Relaxed structures: HfTaN

Films of HfTaN with (100) faces were cut to different thicknesses. Each has the bulk's composition, and bare surfaces. Indices refer to the conventional cell of the ordered crystal (P4/nmm). The in-plane lattice was held at the bulk's, and all atoms relaxed.

HfTaN (P4/nmm), relaxed in r2SCAN:
{"group": "P4/nmm", "origin": 2, "cell": {"a": 3.303, "c": 7.738}, "sites": [["Hf", "2c", 0.25, 0.25, 0.8518], ["N", "2c", 0.25, 0.25, 0.1341], ["Ta", "2c", 0.25, 0.25, 0.4124]]}

The (100) surface of HfTaN (P4/nmm), 4.9 Å film, relaxed in r2SCAN:
9
Lattice="3.3035 0 0 0 7.7383 0 0 0 16.2728" pbc="T T F"
Ta 1.652 4.652 6.483
N 1.652 6.646 6.607
Hf 1.652 1.042 6.687
N 0 1.036 8.136
Ta 0 3.313 8.136
Hf 0 6.551 8.136
Hf 1.652 1.042 9.586
N 1.652 6.646 9.665
Ta 1.652 4.652 9.79

The (100) surface of HfTaN (P4/nmm), 4.9 Å film, relaxed in PBEsol:
9
Lattice="3.2725 0 0 0 7.7546 0 0 0 16.2728" pbc="T T F"
Ta 1.636 4.668 6.51
N 1.636 6.661 6.606
Hf 1.636 1.036 6.687
N 0 1.041 8.136
Ta 0 3.3 8.136
Hf 0 6.583 8.136
Hf 1.636 1.036 9.585
N 1.636 6.661 9.667
Ta 1.636 4.668 9.763

The (100) surface of HfTaN (P4/nmm), 6.5 Å film, relaxed in r2SCAN:
12
Lattice="3.3035 0 0 0 7.7383 0 0 0 17.9092" pbc="T T F"
Ta 1.652 4.666 6.398
Hf 1.652 1.011 6.676
N 1.652 6.637 6.669
Ta 0 3.258 8.029
N 0 1.027 8.095
Hf 0 6.534 8.197
Hf 1.652 1.204 9.712
N 1.652 6.712 9.814
Ta 1.652 4.48 9.881
N 0 1.101 11.24
Hf 0 6.728 11.233
Ta 0 3.072 11.511

The (100) surface of HfTaN (P4/nmm), 6.5 Å film, relaxed in PBEsol:
12
Lattice="3.2725 0 0 0 7.7546 0 0 0 17.9092" pbc="T T F"
Ta 1.636 4.69 6.438
Hf 1.636 1.018 6.693
N 1.636 6.656 6.666
N 0 1.038 8.105
Ta 0 3.251 8.058
Hf 0 6.574 8.203
Hf 1.636 1.181 9.706
N 1.636 6.716 9.804
Ta 1.636 4.503 9.851
N 0 1.098 11.244
Hf 0 6.736 11.217
Ta 0 3.064 11.471

The (100) surface of HfTaN (P4/nmm), 8.2 Å film, relaxed in r2SCAN:
15
Lattice="3.3035 0 0 0 7.7383 0 0 0 19.5456" pbc="T T F"
Ta 1.652 4.65 6.365
Hf 1.652 1.038 6.698
N 1.652 6.644 6.694
Ta 0 3.279 7.991
N 0 1.041 8.128
Hf 0 6.544 8.144
Hf 1.652 1.186 9.773
Ta 1.652 4.525 9.773
N 1.652 6.69 9.773
N 0 1.041 11.418
Hf 0 6.544 11.401
Ta 0 3.279 11.555
Hf 1.652 1.038 12.848
N 1.652 6.644 12.852
Ta 1.652 4.65 13.18

The (100) surface of HfTaN (P4/nmm), 8.2 Å film, relaxed in PBEsol:
15
Lattice="3.2725 0 0 0 7.7546 0 0 0 19.5456" pbc="T T F"
Ta 1.636 4.678 6.413
Hf 1.636 1.034 6.725
N 1.636 6.66 6.693
Ta 0 3.256 8.025
N 0 1.045 8.141
Hf 0 6.581 8.166
Hf 1.636 1.159 9.773
Ta 1.636 4.552 9.773
N 1.636 6.696 9.773
N 0 1.045 11.404
Hf 0 6.581 11.38
Ta 0 3.256 11.52
Hf 1.636 1.034 12.821
N 1.636 6.66 12.853
Ta 1.636 4.678 13.133
